Relaxed surfaces of Rh2Ni3O6 (C2/m)

Miller indices refer to the conventional cell with roughly a = 5.2 Å, b = 8.9 Å, c = 5.0 Å, beta = 110.1°. A slab's termination, or an adsorbate's site, needn't be the most stable one. Unless it was free, the lattice is the bulk crystal's, which may come from another functional.

A (131) slab with O added as an adsorbate (Ni24O49Rh16, net moment 1.9 μB), relaxed in r2SCAN+U with the first 22 atoms held:
89
Lattice="8.9906 0 0 2.9939 11.875 0 0 0 20.9757" pbc="T T F"
O 6.778 2.135 5.804
O 3.671 7.942 5.816
Rh 5.269 0.746 6.014
Rh 8.285 0.766 6.002
Ni 2.27 3.567 6.033
O 9.931 5.043 6.045
Rh 2.22 6.632 5.983
Rh 5.249 6.695 6.027
Ni 8.277 9.512 6.029
O 3.904 2.324 6.134
O 9.582 2.364 6.136
Ni 8.229 3.855 6.086
O 6.64 5.095 6.102
O 3.772 5.219 6.13
O 9.888 8.249 6.146
O 6.542 8.314 6.13
Ni 5.292 9.882 6.087
O 3.662 10.996 6.093
O 6.969 10.994 6.065
O 9.768 11.198 6.111
Ni 5.341 3.666 6.159
Ni 11.34 9.58 6.158
O 5.153 0.69 8.024
O 8.406 0.702 7.973
O 5.353 6.645 8.004
O 8.265 9.56 8.036
O 2.286 3.638 8.054
Ni 6.785 5.189 8.113
Ni 9.756 5.226 8.086
Ni 3.802 11.109 8.109
Ni 6.777 11.14 8.089
Rh 0.755 2.245 8.161
Rh 3.774 2.243 8.17
O 5.091 3.834 8.21
O 8.393 3.813 8.176
Ni 3.705 5.272 8.171
Rh 6.726 8.179 8.155
Rh 9.762 8.179 8.187
O 5.387 9.75 8.176
O 11.11 9.744 8.194
Ni 9.748 11.219 8.164
O 2.278 0.808 8.326
O 2.157 6.593 8.274
O 8.258 6.754 8.338
O 6.748 5.179 10.137
O 3.772 11.099 10.137
O 3.94 2.154 10.243
O 6.632 8.12 10.203
O 9.88 11.288 10.177
Ni 5.336 0.726 10.289
O 0.649 2.185 10.273
Rh 5.255 3.748 10.288
Rh 8.278 3.752 10.294
Ni 2.279 6.651 10.3
O 9.909 8.127 10.268
Rh 5.309 9.66 10.309
Rh 11.255 9.687 10.278
Ni 2.253 0.795 10.352
Ni 8.275 0.777 10.372
O 6.747 2.357 10.403
O 3.883 5.304 10.439
Ni 5.278 6.729 10.399
Ni 8.196 6.786 10.379
O 3.755 8.299 10.432
O 6.682 11.21 10.441
O 9.613 5.3 10.484
O 5.262 0.778 12.326
Ni 3.698 2.306 12.305
O 8.436 3.643 12.307
O 5.123 3.665 12.316
O 2.248 6.661 12.349
Ni 9.639 8.3 12.308
O 5.511 9.529 12.294
O 11.131 9.622 12.295
O 2.398 0.877 12.35
O 8.115 0.975 12.409
Ni 0.819 2.147 12.372
Ni 6.767 2.434 12.426
Rh 3.744 5.233 12.442
O 5.02 6.833 12.381
O 8.368 6.834 12.365
Ni 3.752 8.353 12.436
Rh 6.798 11.142 12.424
Rh 9.726 5.232 12.453
Rh 9.833 11.259 12.478
O 8.411 9.967 12.564
O 2.239 3.836 12.655
Ni 6.668 7.85 12.801
O 6.834 8.136 14.551

A (131) slab with O added as an adsorbate (Ni24O49Rh16, net moment 0.1 μB), relaxed in r2SCAN+U with the first 22 atoms held:
89
Lattice="8.9906 0 0 2.9939 11.875 0 0 0 20.9757" pbc="T T F"
O 6.778 2.135 5.804
O 3.671 7.942 5.816
Rh 5.269 0.746 6.014
Rh 8.285 0.766 6.002
Ni 2.27 3.567 6.033
O 9.931 5.043 6.045
Rh 2.22 6.632 5.983
Rh 5.249 6.695 6.027
Ni 8.277 9.512 6.029
O 3.904 2.324 6.134
O 9.582 2.364 6.136
Ni 8.229 3.855 6.086
O 6.64 5.095 6.102
O 3.772 5.219 6.13
O 9.888 8.249 6.146
O 6.542 8.314 6.13
Ni 5.292 9.882 6.087
O 3.662 10.996 6.093
O 6.969 10.994 6.065
O 9.768 11.198 6.111
Ni 5.341 3.666 6.159
Ni 11.34 9.58 6.158
O 5.156 0.69 8.027
O 8.405 0.7 7.977
O 5.352 6.644 8.004
O 8.262 9.562 8.038
O 2.289 3.638 8.052
Ni 6.786 5.187 8.113
Ni 9.756 5.225 8.084
Ni 3.803 11.11 8.106
Ni 6.778 11.142 8.086
Rh 0.758 2.246 8.159
Rh 3.778 2.243 8.169
O 5.096 3.834 8.21
O 8.395 3.816 8.176
Ni 3.706 5.27 8.171
Rh 6.722 8.18 8.158
Rh 9.76 8.178 8.189
O 11.111 9.738 8.194
O 5.381 9.752 8.18
Ni 9.752 11.215 8.162
O 2.284 0.808 8.318
O 2.155 6.591 8.277
O 8.246 6.762 8.345
O 6.756 5.177 10.138
O 3.803 11.091 10.137
O 3.95 2.15 10.244
O 6.639 8.11 10.198
O 9.896 11.286 10.177
Ni 5.35 0.727 10.28
Ni 2.263 0.794 10.342
O 0.662 2.184 10.274
Rh 5.265 3.743 10.286
Rh 8.289 3.754 10.295
Ni 2.274 6.639 10.3
O 9.913 8.128 10.274
Rh 5.32 9.649 10.312
Rh 11.265 9.681 10.279
Ni 8.287 0.78 10.365
O 6.76 2.351 10.406
O 3.889 5.296 10.432
Ni 5.281 6.721 10.391
Ni 8.197 6.785 10.392
O 3.77 8.297 10.438
O 6.696 11.208 10.424
O 9.612 5.311 10.49
O 5.266 0.757 12.32
O 2.422 0.851 12.344
Ni 3.709 2.3 12.302
O 8.45 3.645 12.311
O 5.14 3.654 12.317
O 2.278 6.656 12.348
Ni 9.617 8.308 12.314
O 5.512 9.583 12.262
O 11.136 9.605 12.307
O 8.143 0.979 12.407
Ni 0.84 2.157 12.368
Ni 6.792 2.437 12.427
Rh 3.76 5.22 12.441
O 5.027 6.831 12.373
O 8.364 6.826 12.379
Ni 3.712 8.311 12.439
Rh 6.807 11.13 12.414
Rh 9.737 5.234 12.461
Rh 9.852 11.269 12.468
O 8.444 9.988 12.566
O 2.258 3.818 12.65
Ni 6.655 7.794 12.857
O 6.861 8.365 14.509

A (131) slab with O2H added as an adsorbate (HNi24O50Rh16, net moment 0.9 μB), relaxed in r2SCAN+U with the first 22 atoms held:
91
Lattice="8.9906 0 0 2.9939 11.875 0 0 0 20.9757" pbc="T T F"
O 6.778 2.135 5.804
O 3.671 7.942 5.816
Rh 5.269 0.746 6.014
Rh 8.285 0.766 6.002
Ni 2.27 3.567 6.033
O 9.931 5.043 6.045
Rh 2.22 6.632 5.983
Rh 5.249 6.695 6.027
Ni 8.277 9.512 6.029
O 3.904 2.324 6.134
O 9.582 2.364 6.136
Ni 8.229 3.855 6.086
O 6.64 5.095 6.102
O 3.772 5.219 6.13
O 9.888 8.249 6.146
O 6.542 8.314 6.13
Ni 5.292 9.882 6.087
O 3.662 10.996 6.093
O 6.969 10.994 6.065
O 9.768 11.198 6.111
Ni 5.341 3.666 6.159
Ni 11.34 9.58 6.158
O 5.151 0.691 8.026
O 8.404 0.702 7.974
O 5.353 6.648 8.003
O 8.265 9.561 8.035
O 2.285 3.637 8.053
Ni 6.784 5.19 8.111
Ni 9.758 5.225 8.084
Ni 3.8 11.109 8.108
Ni 6.776 11.14 8.089
Rh 0.754 2.245 8.159
Rh 3.773 2.244 8.17
O 5.091 3.834 8.21
O 8.393 3.813 8.175
Ni 3.707 5.275 8.172
Rh 6.726 8.18 8.158
Rh 9.764 8.18 8.186
O 5.387 9.749 8.174
O 11.11 9.744 8.195
Ni 9.746 11.217 8.163
O 2.278 0.808 8.322
O 2.159 6.593 8.274
O 8.259 6.754 8.327
O 6.749 5.179 10.134
O 3.768 11.103 10.134
O 3.938 2.157 10.243
O 6.634 8.123 10.231
O 9.875 11.285 10.175
Ni 5.335 0.729 10.284
Ni 2.251 0.799 10.346
O 0.645 2.182 10.271
Rh 5.254 3.751 10.287
Rh 8.278 3.75 10.29
Ni 2.281 6.649 10.299
O 9.911 8.127 10.27
Rh 5.301 9.667 10.306
Rh 11.252 9.686 10.28
Ni 8.271 0.775 10.369
O 6.744 2.357 10.399
O 3.885 5.308 10.435
Ni 5.276 6.73 10.406
Ni 8.211 6.774 10.357
O 3.755 8.302 10.432
O 6.675 11.214 10.433
O 9.623 5.289 10.474
O 5.261 0.778 12.323
O 2.393 0.882 12.349
Ni 3.693 2.315 12.301
O 8.437 3.639 12.306
O 5.125 3.668 12.319
O 8.375 6.825 12.328
Ni 9.649 8.286 12.322
O 5.493 9.547 12.296
O 11.128 9.622 12.303
O 8.108 0.966 12.406
Ni 0.814 2.147 12.366
Ni 6.764 2.429 12.419
Rh 3.75 5.241 12.448
Rh 9.729 5.23 12.446
O 2.249 6.663 12.35
O 5.029 6.849 12.393
Ni 3.751 8.356 12.435
Rh 6.789 11.151 12.417
Rh 9.821 11.25 12.473
O 8.391 9.956 12.579
O 2.249 3.836 12.659
Ni 6.718 7.905 12.661
O 6.876 8.237 14.544
O 8.223 8.06 14.937
H 8.204 8.447 15.823

A (131) slab with O2H added as an adsorbate (HNi24O50Rh16, net moment 1 μB), relaxed in r2SCAN+U with the first 22 atoms held:
91
Lattice="8.9906 0 0 2.9939 11.875 0 0 0 20.9757" pbc="T T F"
O 6.778 2.135 5.804
O 3.671 7.942 5.816
Rh 5.269 0.746 6.014
Rh 8.285 0.766 6.002
Ni 2.27 3.567 6.033
O 9.931 5.043 6.045
Rh 2.22 6.632 5.983
Rh 5.249 6.695 6.027
Ni 8.277 9.512 6.029
O 3.904 2.324 6.134
O 9.582 2.364 6.136
Ni 8.229 3.855 6.086
O 6.64 5.095 6.102
O 3.772 5.219 6.13
O 9.888 8.249 6.146
O 6.542 8.314 6.13
Ni 5.292 9.882 6.087
O 3.662 10.996 6.093
O 6.969 10.994 6.065
O 9.768 11.198 6.111
Ni 5.341 3.666 6.159
Ni 11.34 9.58 6.158
O 5.151 0.69 8.026
O 8.403 0.702 7.975
O 5.353 6.646 8.002
O 8.266 9.559 8.037
O 2.287 3.639 8.052
Ni 6.784 5.187 8.107
Ni 9.763 5.223 8.084
Ni 3.796 11.107 8.112
Ni 6.775 11.14 8.089
Rh 0.755 2.245 8.157
Rh 3.774 2.245 8.169
O 5.091 3.837 8.212
O 8.393 3.816 8.17
Ni 3.707 5.275 8.169
Rh 6.725 8.178 8.157
Rh 9.767 8.178 8.19
O 5.383 9.747 8.187
O 11.114 9.742 8.201
Ni 9.749 11.214 8.162
O 2.28 0.809 8.316
O 2.163 6.592 8.277
O 8.257 6.76 8.316
O 6.752 5.179 10.127
O 3.776 11.105 10.142
O 3.939 2.163 10.243
O 6.64 8.119 10.219
O 9.881 11.287 10.173
Ni 5.34 0.738 10.272
Ni 2.248 0.8 10.34
O 0.649 2.184 10.269
Rh 8.283 3.75 10.284
Rh 5.259 3.754 10.287
Ni 2.287 6.653 10.305
Ni 8.227 6.774 10.335
O 9.915 8.119 10.273
Rh 5.306 9.66 10.315
Rh 11.245 9.678 10.295
Ni 8.28 0.773 10.366
O 6.747 2.359 10.397
Ni 5.291 6.731 10.418
O 6.672 11.221 10.418
O 3.898 5.317 10.459
O 9.637 5.279 10.458
O 3.76 8.303 10.451
O 5.257 0.785 12.308
O 2.396 0.881 12.347
Ni 3.69 2.328 12.294
O 8.45 3.642 12.299
O 5.141 3.676 12.318
O 8.355 6.767 12.275
O 5.521 9.56 12.3
O 11.107 9.606 12.325
O 8.12 0.972 12.407
Ni 0.818 2.143 12.364
Ni 6.777 2.434 12.417
Rh 9.741 5.229 12.432
O 2.273 6.656 12.354
O 5.041 6.872 12.421
Ni 9.595 8.269 12.422
Ni 3.726 8.351 12.446
Rh 6.791 11.162 12.403
Rh 3.772 5.244 12.461
O 8.388 9.994 12.487
Rh 9.818 11.264 12.458
O 2.276 3.844 12.66
Ni 6.745 7.873 12.682
O 7.41 8.327 14.434
O 8.867 8.179 14.452
H 9.099 8.988 14.928

A (131) slab with OH added as an adsorbate (HNi24O49Rh16, net moment 1 μB), relaxed in r2SCAN+U with the first 22 atoms held:
90
Lattice="8.9906 0 0 2.9939 11.875 0 0 0 20.9757" pbc="T T F"
O 6.778 2.135 5.804
O 3.671 7.942 5.816
Rh 5.269 0.746 6.014
Rh 8.285 0.766 6.002
Ni 2.27 3.567 6.033
O 9.931 5.043 6.045
Rh 2.22 6.632 5.983
Rh 5.249 6.695 6.027
Ni 8.277 9.512 6.029
O 3.904 2.324 6.134
O 9.582 2.364 6.136
Ni 8.229 3.855 6.086
O 6.64 5.095 6.102
O 3.772 5.219 6.13
O 9.888 8.249 6.146
O 6.542 8.314 6.13
Ni 5.292 9.882 6.087
O 3.662 10.996 6.093
O 6.969 10.994 6.065
O 9.768 11.198 6.111
Ni 5.341 3.666 6.159
Ni 11.34 9.58 6.158
O 5.157 0.683 8.04
O 8.385 0.7 7.981
O 2.287 3.631 8.047
O 5.362 6.651 8.009
O 8.275 9.567 8.035
Ni 6.789 5.188 8.106
Ni 9.767 5.218 8.115
Ni 3.794 11.117 8.106
Ni 6.768 11.144 8.088
Rh 0.75 2.245 8.156
Rh 3.772 2.243 8.167
O 5.088 3.835 8.209
O 8.388 3.81 8.182
Ni 3.705 5.271 8.162
Rh 6.735 8.186 8.152
Rh 9.767 8.177 8.177
O 5.386 9.749 8.18
O 11.103 9.752 8.194
Ni 9.738 11.208 8.167
O 2.278 0.807 8.314
O 2.172 6.598 8.26
O 8.254 6.756 8.308
O 6.748 5.184 10.128
O 3.761 11.126 10.129
O 3.932 2.168 10.241
Ni 5.32 0.738 10.271
Ni 2.242 0.81 10.337
O 0.641 2.189 10.265
Rh 8.276 3.749 10.291
Rh 5.253 3.755 10.281
Ni 2.274 6.646 10.281
Ni 8.236 6.746 10.321
O 6.633 8.126 10.265
O 9.912 8.126 10.255
Rh 5.287 9.687 10.297
Rh 11.255 9.685 10.274
O 9.869 11.266 10.296
Ni 8.274 0.784 10.366
O 6.729 2.352 10.398
O 3.882 5.304 10.433
O 9.637 5.286 10.41
Ni 5.259 6.728 10.368
O 3.76 8.306 10.416
O 6.658 11.23 10.441
O 5.257 0.756 12.312
O 2.386 0.918 12.344
Ni 3.699 2.321 12.286
O 8.444 3.643 12.319
O 5.121 3.667 12.322
O 2.27 6.694 12.328
O 8.368 6.848 12.309
Ni 9.675 8.273 12.3
O 5.473 9.555 12.318
O 11.12 9.615 12.305
O 8.083 0.953 12.372
Ni 0.791 2.129 12.354
Ni 6.755 2.419 12.411
Rh 3.763 5.269 12.426
O 5.07 6.872 12.384
Ni 6.757 8.013 12.362
Ni 3.748 8.351 12.425
Rh 6.767 11.163 12.425
Rh 9.782 11.215 12.431
O 2.222 3.911 12.492
Rh 9.737 5.235 12.486
O 8.319 9.869 12.644
O 9.667 5.409 14.382
H 8.916 4.885 14.69

A (131) slab with OH added as an adsorbate (HNi24O49Rh16, net moment 1 μB), relaxed in r2SCAN+U with the first 22 atoms held:
90
Lattice="8.9906 0 0 2.9939 11.875 0 0 0 20.9757" pbc="T T F"
O 6.778 2.135 5.804
O 3.671 7.942 5.816
Rh 5.269 0.746 6.014
Rh 8.285 0.766 6.002
Ni 2.27 3.567 6.033
O 9.931 5.043 6.045
Rh 2.22 6.632 5.983
Rh 5.249 6.695 6.027
Ni 8.277 9.512 6.029
O 3.904 2.324 6.134
O 9.582 2.364 6.136
Ni 8.229 3.855 6.086
O 6.64 5.095 6.102
O 3.772 5.219 6.13
O 9.888 8.249 6.146
O 6.542 8.314 6.13
Ni 5.292 9.882 6.087
O 3.662 10.996 6.093
O 6.969 10.994 6.065
O 9.768 11.198 6.111
Ni 5.341 3.666 6.159
Ni 11.34 9.58 6.158
O 5.149 0.689 8.025
O 8.397 0.706 7.976
O 5.359 6.648 8.011
O 8.267 9.561 8.032
O 2.29 3.636 8.051
Ni 6.79 5.187 8.106
Ni 9.771 5.221 8.122
Ni 3.795 11.115 8.107
Ni 6.77 11.143 8.081
Rh 0.753 2.245 8.157
Rh 3.775 2.242 8.167
O 5.092 3.833 8.211
O 8.391 3.81 8.189
Ni 3.705 5.269 8.161
Rh 6.734 8.184 8.153
Rh 9.767 8.179 8.177
O 5.388 9.75 8.188
O 11.11 9.744 8.195
Ni 9.741 11.213 8.162
O 2.282 0.806 8.315
O 2.177 6.601 8.267
O 8.253 6.756 8.309
O 6.749 5.184 10.13
O 3.767 11.128 10.132
O 3.94 2.157 10.244
O 9.864 11.279 10.17
Ni 5.331 0.721 10.291
Ni 2.248 0.808 10.337
O 0.633 2.178 10.276
Rh 8.276 3.749 10.294
Rh 5.256 3.751 10.281
Ni 2.278 6.652 10.281
Ni 8.24 6.749 10.32
O 6.635 8.124 10.272
O 9.913 8.13 10.257
Rh 5.294 9.69 10.305
Rh 11.251 9.695 10.277
Ni 8.261 0.775 10.358
O 6.736 2.35 10.408
O 3.884 5.3 10.432
O 9.637 5.286 10.408
Ni 5.254 6.73 10.363
O 3.765 8.312 10.426
O 6.669 11.225 10.46
O 5.251 0.789 12.34
O 2.389 0.911 12.348
Ni 0.8 2.132 12.35
Ni 3.709 2.315 12.289
O 8.445 3.635 12.325
O 5.122 3.673 12.321
O 2.262 6.689 12.331
O 8.374 6.856 12.314
Ni 9.697 8.274 12.301
O 5.492 9.549 12.33
O 11.133 9.624 12.313
O 8.08 0.927 12.392
Ni 6.752 2.422 12.416
Rh 3.759 5.264 12.423
O 5.061 6.866 12.386
Ni 6.746 7.982 12.363
Ni 3.753 8.359 12.431
Rh 6.774 11.174 12.437
O 2.217 3.903 12.486
Rh 9.738 5.234 12.484
Rh 9.803 11.238 12.504
O 8.364 9.92 12.585
O 9.677 5.405 14.383
H 8.915 4.892 14.684

A (131) slab with O added as an adsorbate (Ni24O49Rh16, net moment 2 μB), relaxed in r2SCAN+U with the first 22 atoms held:
89
Lattice="8.9906 0 0 2.9939 11.875 0 0 0 20.9757" pbc="T T F"
O 6.778 2.135 5.804
O 3.671 7.942 5.816
Rh 5.269 0.746 6.014
Rh 8.285 0.766 6.002
Ni 2.27 3.567 6.033
O 9.931 5.043 6.045
Rh 2.22 6.632 5.983
Rh 5.249 6.695 6.027
Ni 8.277 9.512 6.029
O 3.904 2.324 6.134
O 9.582 2.364 6.136
Ni 8.229 3.855 6.086
O 6.64 5.095 6.102
O 3.772 5.219 6.13
O 9.888 8.249 6.146
O 6.542 8.314 6.13
Ni 5.292 9.882 6.087
O 3.662 10.996 6.093
O 6.969 10.994 6.065
O 9.768 11.198 6.111
Ni 5.341 3.666 6.159
Ni 11.34 9.58 6.158
O 5.158 0.684 8.039
O 8.386 0.701 7.978
O 2.286 3.632 8.048
O 5.363 6.651 8.009
O 8.276 9.57 8.036
Ni 6.79 5.189 8.106
Ni 9.775 5.216 8.127
Ni 3.795 11.118 8.106
Ni 6.769 11.144 8.089
Rh 0.751 2.245 8.155
Rh 3.773 2.244 8.166
O 5.09 3.834 8.206
O 8.388 3.809 8.179
Ni 3.706 5.27 8.162
Rh 6.735 8.186 8.154
Rh 9.767 8.179 8.177
O 5.386 9.748 8.183
O 11.104 9.754 8.194
Ni 9.738 11.209 8.168
O 2.279 0.807 8.313
O 2.175 6.601 8.26
O 8.254 6.759 8.31
O 6.752 5.186 10.126
O 3.766 11.125 10.128
O 3.938 2.167 10.239
Ni 5.329 0.741 10.271
Ni 2.248 0.811 10.337
O 0.649 2.197 10.263
Rh 5.255 3.754 10.279
Rh 8.284 3.756 10.285
Ni 2.265 6.636 10.279
Ni 8.241 6.746 10.324
O 6.632 8.122 10.271
O 9.914 8.127 10.256
Rh 5.287 9.685 10.3
Rh 11.261 9.686 10.272
O 9.881 11.272 10.297
Ni 8.281 0.794 10.371
O 6.737 2.356 10.396
O 3.882 5.302 10.434
O 9.645 5.295 10.413
Ni 5.256 6.723 10.37
O 3.756 8.302 10.42
O 6.661 11.226 10.439
O 5.266 0.754 12.311
O 2.398 0.907 12.337
Ni 3.699 2.322 12.287
O 5.124 3.67 12.313
O 8.446 3.656 12.298
O 2.235 6.658 12.33
O 8.359 6.863 12.316
Ni 9.66 8.301 12.29
O 5.475 9.556 12.32
O 11.132 9.617 12.305
O 8.095 0.971 12.371
Ni 0.816 2.152 12.356
Ni 6.761 2.431 12.411
Rh 3.756 5.249 12.425
O 5.052 6.875 12.39
Ni 6.735 7.995 12.37
Ni 3.745 8.356 12.427
Rh 6.777 11.164 12.423
Rh 9.798 11.23 12.433
O 2.229 3.847 12.558
Rh 9.71 5.238 12.552
O 8.341 9.883 12.644
O 9.597 5.327 14.285

A (131) slab with O added as an adsorbate (Ni24O49Rh16, net moment 4 μB), relaxed in r2SCAN+U with the first 22 atoms held:
89
Lattice="8.9906 0 0 2.9939 11.875 0 0 0 20.9757" pbc="T T F"
O 6.778 2.135 5.804
O 3.671 7.942 5.816
Rh 5.269 0.746 6.014
Rh 8.285 0.766 6.002
Ni 2.27 3.567 6.033
O 9.931 5.043 6.045
Rh 2.22 6.632 5.983
Rh 5.249 6.695 6.027
Ni 8.277 9.512 6.029
O 3.904 2.324 6.134
O 9.582 2.364 6.136
Ni 8.229 3.855 6.086
O 6.64 5.095 6.102
O 3.772 5.219 6.13
O 9.888 8.249 6.146
O 6.542 8.314 6.13
Ni 5.292 9.882 6.087
O 3.662 10.996 6.093
O 6.969 10.994 6.065
O 9.768 11.198 6.111
Ni 5.341 3.666 6.159
Ni 11.34 9.58 6.158
O 5.152 0.687 8.024
O 8.398 0.705 7.976
O 2.292 3.633 8.05
O 5.36 6.648 8.012
O 8.266 9.562 8.032
Ni 6.79 5.188 8.104
Ni 9.768 5.222 8.132
Ni 3.796 11.116 8.106
Ni 6.771 11.143 8.08
Rh 0.754 2.245 8.156
Rh 3.777 2.24 8.166
O 5.093 3.831 8.208
O 8.39 3.807 8.187
Ni 3.7 5.263 8.164
Rh 6.734 8.184 8.152
Rh 9.766 8.18 8.176
O 5.387 9.75 8.19
O 11.11 9.746 8.195
Ni 9.743 11.215 8.162
O 2.284 0.805 8.314
O 2.177 6.604 8.266
O 8.251 6.757 8.306
O 6.753 5.185 10.127
O 3.771 11.127 10.131
O 3.946 2.156 10.244
O 9.871 11.281 10.172
Ni 5.337 0.723 10.288
Ni 2.252 0.806 10.336
O 0.637 2.181 10.275
Rh 5.258 3.751 10.277
Rh 8.281 3.752 10.287
Ni 2.263 6.639 10.278
Ni 8.24 6.748 10.317
O 6.632 8.118 10.277
O 9.913 8.133 10.258
Rh 5.295 9.688 10.304
Rh 11.253 9.696 10.274
Ni 8.267 0.779 10.365
O 6.74 2.353 10.409
O 3.88 5.3 10.417
O 9.645 5.288 10.403
Ni 5.244 6.728 10.358
O 3.759 8.31 10.428
O 6.673 11.219 10.458
O 5.257 0.787 12.338
O 2.398 0.901 12.341
Ni 3.712 2.313 12.29
O 8.439 3.645 12.301
O 5.122 3.677 12.315
O 2.212 6.647 12.333
O 8.366 6.861 12.316
Ni 9.682 8.296 12.287
O 5.495 9.548 12.329
O 11.141 9.626 12.313
O 8.088 0.941 12.397
Ni 0.823 2.153 12.35
Ni 6.754 2.431 12.42
Rh 3.744 5.244 12.417
O 5.036 6.867 12.391
Ni 6.724 7.967 12.363
Ni 3.757 8.376 12.429
Rh 6.782 11.174 12.434
O 2.209 3.852 12.54
Rh 9.814 11.25 12.506
Rh 9.698 5.237 12.556
O 8.384 9.927 12.589
O 9.603 5.318 14.291

A (131) slab with O2H added as an adsorbate (HNi24O50Rh16, net moment 1 μB), relaxed in r2SCAN+U with the first 22 atoms held:
91
Lattice="8.9906 0 0 2.9939 11.875 0 0 0 20.9757" pbc="T T F"
O 6.778 2.135 5.804
O 3.671 7.942 5.816
Rh 5.269 0.746 6.014
Rh 8.285 0.766 6.002
Ni 2.27 3.567 6.033
O 9.931 5.043 6.045
Rh 2.22 6.632 5.983
Rh 5.249 6.695 6.027
Ni 8.277 9.512 6.029
O 3.904 2.324 6.134
O 9.582 2.364 6.136
Ni 8.229 3.855 6.086
O 6.64 5.095 6.102
O 3.772 5.219 6.13
O 9.888 8.249 6.146
O 6.542 8.314 6.13
Ni 5.292 9.882 6.087
O 3.662 10.996 6.093
O 6.969 10.994 6.065
O 9.768 11.198 6.111
Ni 5.341 3.666 6.159
Ni 11.34 9.58 6.158
O 5.153 0.687 8.029
O 8.397 0.705 7.976
O 2.291 3.634 8.05
O 5.358 6.647 8.013
O 8.267 9.561 8.033
Ni 6.788 5.187 8.106
Ni 9.767 5.223 8.122
Ni 3.797 11.117 8.105
Ni 6.774 11.141 8.086
Rh 0.754 2.246 8.157
Rh 3.775 2.242 8.168
O 5.09 3.833 8.212
O 8.391 3.81 8.18
Ni 3.7 5.264 8.162
Rh 6.734 8.183 8.151
Rh 9.766 8.179 8.177
O 5.388 9.749 8.185
O 11.109 9.746 8.192
Ni 9.747 11.218 8.162
O 2.282 0.806 8.318
O 2.176 6.602 8.266
O 8.251 6.756 8.307
O 6.748 5.184 10.129
O 3.768 11.124 10.129
O 3.939 2.159 10.245
O 9.87 11.28 10.185
Ni 5.335 0.73 10.278
Ni 2.249 0.804 10.341
O 0.642 2.183 10.276
Rh 8.279 3.749 10.285
Rh 5.255 3.751 10.285
Ni 2.27 6.637 10.282
Ni 8.233 6.75 10.321
O 6.626 8.116 10.272
O 9.913 8.13 10.26
Rh 5.29 9.684 10.299
Rh 11.253 9.691 10.271
Ni 8.267 0.775 10.366
O 6.738 2.354 10.404
O 3.87 5.287 10.446
O 9.635 5.3 10.399
Ni 5.239 6.722 10.355
O 3.757 8.306 10.423
O 6.671 11.214 10.442
O 5.259 0.771 12.32
O 2.401 0.887 12.349
Ni 3.716 2.306 12.295
O 8.444 3.648 12.298
O 5.135 3.674 12.324
O 2.232 6.642 12.337
O 8.363 6.867 12.329
Ni 9.673 8.294 12.289
O 5.488 9.544 12.323
O 11.131 9.62 12.306
O 8.096 0.96 12.401
Ni 0.806 2.129 12.364
Ni 6.766 2.434 12.421
Rh 3.771 5.258 12.445
O 5.038 6.871 12.38
Ni 6.727 7.971 12.362
Ni 3.749 8.371 12.425
Rh 6.783 11.164 12.424
Rh 9.698 5.243 12.486
Rh 9.811 11.24 12.47
O 8.367 9.924 12.631
O 2.246 3.795 12.689
H 1.996 4.016 14.189
O 9.643 5.3 14.382
O 1.562 4.472 15.011

A (131) slab with O2H added as an adsorbate (HNi24O50Rh16, net moment 1 μB), relaxed in r2SCAN+U with the first 22 atoms held:
91
Lattice="8.9906 0 0 2.9939 11.875 0 0 0 20.9757" pbc="T T F"
O 6.778 2.135 5.804
O 3.671 7.942 5.816
Rh 5.269 0.746 6.014
Rh 8.285 0.766 6.002
Ni 2.27 3.567 6.033
O 9.931 5.043 6.045
Rh 2.22 6.632 5.983
Rh 5.249 6.695 6.027
Ni 8.277 9.512 6.029
O 3.904 2.324 6.134
O 9.582 2.364 6.136
Ni 8.229 3.855 6.086
O 6.64 5.095 6.102
O 3.772 5.219 6.13
O 9.888 8.249 6.146
O 6.542 8.314 6.13
Ni 5.292 9.882 6.087
O 3.662 10.996 6.093
O 6.969 10.994 6.065
O 9.768 11.198 6.111
Ni 5.341 3.666 6.159
Ni 11.34 9.58 6.158
O 5.158 0.683 8.038
O 8.389 0.702 7.979
O 2.29 3.631 8.048
O 5.36 6.65 8.012
O 8.273 9.565 8.034
Ni 6.789 5.188 8.105
Ni 9.767 5.222 8.123
Ni 3.796 11.117 8.105
Ni 6.771 11.142 8.088
Rh 0.753 2.246 8.156
Rh 3.774 2.242 8.168
O 5.088 3.836 8.211
O 8.39 3.809 8.177
Ni 3.701 5.267 8.162
Rh 6.735 8.185 8.151
Rh 9.767 8.177 8.178
O 5.386 9.749 8.181
O 11.104 9.75 8.193
Ni 9.741 11.212 8.167
O 2.281 0.807 8.315
O 2.177 6.599 8.27
O 8.251 6.757 8.307
O 6.748 5.184 10.127
O 3.765 11.124 10.127
O 3.936 2.164 10.244
Ni 5.327 0.735 10.269
Ni 2.248 0.806 10.338
O 0.649 2.193 10.268
Rh 8.279 3.749 10.282
Rh 5.255 3.752 10.284
Ni 2.272 6.635 10.285
Ni 8.233 6.749 10.323
O 6.627 8.118 10.268
O 9.915 8.126 10.258
Rh 5.287 9.683 10.295
Rh 11.257 9.685 10.27
O 9.876 11.271 10.272
Ni 8.279 0.785 10.365
O 6.734 2.353 10.396
O 9.635 5.298 10.392
Ni 5.245 6.722 10.357
O 3.757 8.301 10.417
O 6.663 11.219 10.437
O 3.872 5.287 10.451
O 5.261 0.752 12.308
O 2.397 0.896 12.341
Ni 3.713 2.308 12.293
O 8.445 3.646 12.295
O 5.141 3.669 12.324
O 2.243 6.645 12.338
O 8.365 6.859 12.329
Ni 9.666 8.289 12.29
O 5.476 9.549 12.317
O 11.127 9.615 12.303
O 8.093 0.958 12.372
Ni 0.802 2.124 12.36
Ni 6.767 2.428 12.414
Rh 3.783 5.263 12.449
O 5.05 6.874 12.378
Ni 6.743 7.999 12.361
Ni 3.749 8.365 12.422
Rh 6.774 11.159 12.421
Rh 9.794 11.223 12.435
Rh 9.703 5.243 12.483
O 8.34 9.88 12.64
O 2.258 3.795 12.695
H 2.014 4.008 14.127
O 9.666 5.286 14.384
O 1.588 4.447 14.983
